Relaxed structures: P42/mnm TiO2(100) on P21/c ZrO2(110)

3 cells of TiO2(100) on 1 of ZrO2(110), with [01-1] along [001]; the film is strained by −1.1% and −3.8% in the plane and +2.8% along its normal. The learned potential PET-MAD placed the film on the substrate, for up to three pairs of terminations. DFT then relaxed up to 6 Å on each side of the interface, with the rest of the substrate held and the rest of the film rigid, and the same atoms of each slab alone.

The interface (88 O, 24 Ti and 20 Zr atoms), relaxed in r2SCAN+rVV10:
132
Lattice="5.3182 0 0 -0.8306 7.2795 0 0 0 50.4" pbc="T T F"
O 2.781 4.173 6.83
O 0.261 4.269 6.884
O 3.083 7.166 6.96
O 1.305 0.494 7.166
Zr 1.434 2.585 7.203
Zr 1.538 5.926 7.33
O -0.242 2.266 8.324
Zr 4.104 4.085 8.457
Zr 4.939 0.221 8.611
O 2.435 2.708 8.854
O 0.057 5.817 8.92
O 2.694 5.721 9.036
O 3.739 0.65 10.384
O 1.086 0.74 10.465
O 4.097 3.644 10.554
Zr 1.443 6.253 10.695
Zr 2.371 2.401 10.899
O 1.437 4.216 11.139
O -0.305 5.966 11.867
Zr 4.959 0.512 12.176
Zr -0.304 3.964 12.369
O 2.354 6.591 12.475
O 0.927 2.185 12.584
O 3.587 2.24 12.637
O 3.727 4.419 14.03
O 1.068 4.474 14.083
O 4.96 0.068 14.191
Zr 2.3 2.695 14.298
Zr 2.355 6.147 14.491
O 2.301 0.693 14.799
O 0.525 2.43 15.506
Zr -0.359 4.255 15.815
Zr 0.526 0.428 16.007
O 3.184 3.055 16.113
O 0.927 5.928 16.222
O 3.587 5.983 16.275
O 1.899 0.938 17.721
O 4.558 0.883 17.668
O -0.358 3.811 17.83
Zr 2.3 6.438 17.936
Zr 3.185 2.611 18.129
O 2.301 4.436 18.438
O 0.493 6.181 19.117
Zr 0.475 0.736 19.433
Zr 0.553 4.166 19.648
O 1.768 2.348 19.837
O 3.11 6.861 19.788
O 4.44 2.48 19.937
O 1.969 4.613 21.23
O 4.627 4.736 21.303
O 0.451 0.245 21.484
Zr 3.207 2.959 21.642
Zr 3.149 6.315 21.747
O 3.236 0.956 22.201
O 1.366 2.638 22.729
Zr 1.409 0.611 23.143
Zr 0.45 4.385 23.105
O 1.617 6.1 23.134
O 3.952 3.553 23.398
O 4.53 6.304 23.933
O 0.224 1.41 24.82
O 0.957 4.102 25.2
O 2.307 6.701 25.453
Ti 4.079 6.997 25.577
Ti 0.788 2.455 26.282
Ti 2.186 5.024 26.278
O 4.014 5.436 26.76
O 2.423 3.074 26.89
O 0.835 0.625 26.996
O -0.32 3.112 27.588
O 3.473 0.716 27.711
O 1.203 5.534 27.692
Ti 3.434 2.352 28.447
Ti 1.893 0.08 28.453
Ti -0.499 4.904 28.526
O 3.325 4.184 29.315
O -0.521 6.565 29.348
O 1.833 1.755 29.35
O 0.663 4.155 29.95
O 4.5 1.743 29.977
O 2.153 6.585 30.002
Ti 4.534 0.022 30.844
Ti 0.712 2.448 30.844
Ti 2.208 4.875 30.844
O 0.737 0.759 31.755
O 2.232 3.185 31.755
O 3.728 5.612 31.755
O 3.393 0.763 32.29
O 4.888 3.19 32.29
O 1.066 5.617 32.29
Ti 1.876 0.024 33.202
Ti 3.372 2.45 33.202
Ti -0.45 4.877 33.202
O 1.853 1.717 34.113
O 3.349 4.143 34.113
O -0.473 6.57 34.113
O 4.514 1.714 34.65
O 0.692 4.141 34.65
O 2.188 6.567 34.65
Ti 4.534 0.022 35.562
Ti 0.712 2.448 35.562
Ti 2.208 4.875 35.562
O 0.737 0.759 36.472
O 2.232 3.185 36.472
O 3.728 5.612 36.472
O 3.393 0.763 37.008
O 4.888 3.19 37.008
O 1.066 5.617 37.008
Ti 1.876 0.024 37.919
Ti 3.372 2.45 37.919
Ti -0.45 4.877 37.919
O 1.874 1.709 38.821
O 3.37 4.135 38.821
O -0.452 6.562 38.821
O 4.532 1.71 39.408
O 0.71 4.137 39.408
O 2.206 6.564 39.408
Ti 4.514 0.039 40.306
Ti 0.692 2.466 40.306
Ti 2.188 4.892 40.306
O 0.848 0.693 41.147
O 2.343 3.12 41.147
O 3.839 5.546 41.147
O 3.59 0.636 41.819
O -0.233 3.062 41.819
O 1.263 5.489 41.819
Ti 1.821 0.061 42.576
Ti 3.317 2.487 42.576
Ti -0.505 4.914 42.576
O 2.117 1.55 43.583
O 3.612 3.976 43.583
O -0.21 6.403 43.583

The strained slab of P42/mnm TiO2(100) alone (48 O and 24 Ti atoms), relaxed in r2SCAN+rVV10:
72
Lattice="5.3182 0 0 -0.8306 7.2795 0 0 0 32" pbc="T T F"
O 4.76 1.545 6.801
O 0.937 3.972 6.801
O 2.433 6.398 6.801
Ti 4.468 0.056 7.805
Ti 0.646 2.482 7.805
Ti 2.141 4.908 7.805
O 0.915 0.625 8.561
O 2.411 3.052 8.56
O 3.907 5.478 8.561
O 3.498 0.681 9.247
O -0.325 3.107 9.247
O 1.171 5.534 9.248
Ti 1.847 0.033 10.077
Ti 3.343 2.459 10.077
Ti -0.48 4.886 10.077
O 1.848 1.708 10.971
O 3.343 4.134 10.971
O -0.479 6.561 10.971
O 4.506 1.708 11.57
O 0.683 4.134 11.57
O 2.179 6.561 11.57
Ti 4.519 0.016 12.462
Ti 0.697 2.442 12.462
Ti 2.193 4.869 12.462
O 0.722 0.752 13.373
O 2.218 3.179 13.373
O 3.714 5.606 13.373
O 3.378 0.757 13.908
O 4.874 3.184 13.908
O 1.052 5.61 13.908
Ti 1.861 0.018 14.82
Ti 3.357 2.444 14.82
Ti -0.465 4.871 14.82
O 1.839 1.711 15.731
O 3.334 4.137 15.731
O -0.488 6.564 15.731
O 4.5 1.708 16.268
O 0.677 4.134 16.268
O 2.173 6.561 16.268
Ti 4.519 0.016 17.18
Ti 0.697 2.442 17.18
Ti 2.193 4.869 17.18
O 0.722 0.752 18.09
O 2.218 3.179 18.09
O 3.714 5.606 18.09
O 3.378 0.757 18.626
O 4.874 3.184 18.626
O 1.052 5.61 18.626
Ti 1.861 0.018 19.538
Ti 3.357 2.444 19.538
Ti -0.465 4.871 19.538
O 1.86 1.703 20.439
O 3.356 4.129 20.439
O -0.467 6.556 20.439
O 4.518 1.704 21.026
O 0.695 4.131 21.026
O 2.191 6.557 21.026
Ti 4.499 0.033 21.924
Ti 0.677 2.459 21.924
Ti 2.173 4.886 21.924
O 0.833 0.687 22.765
O 2.329 3.113 22.765
O 3.825 5.54 22.765
O 3.575 0.63 23.437
O -0.248 3.056 23.437
O 1.248 5.483 23.437
Ti 1.806 0.054 24.194
Ti 3.302 2.481 24.194
Ti -0.52 4.907 24.194
O 2.102 1.544 25.201
O 3.598 3.97 25.201
O -0.225 6.397 25.201
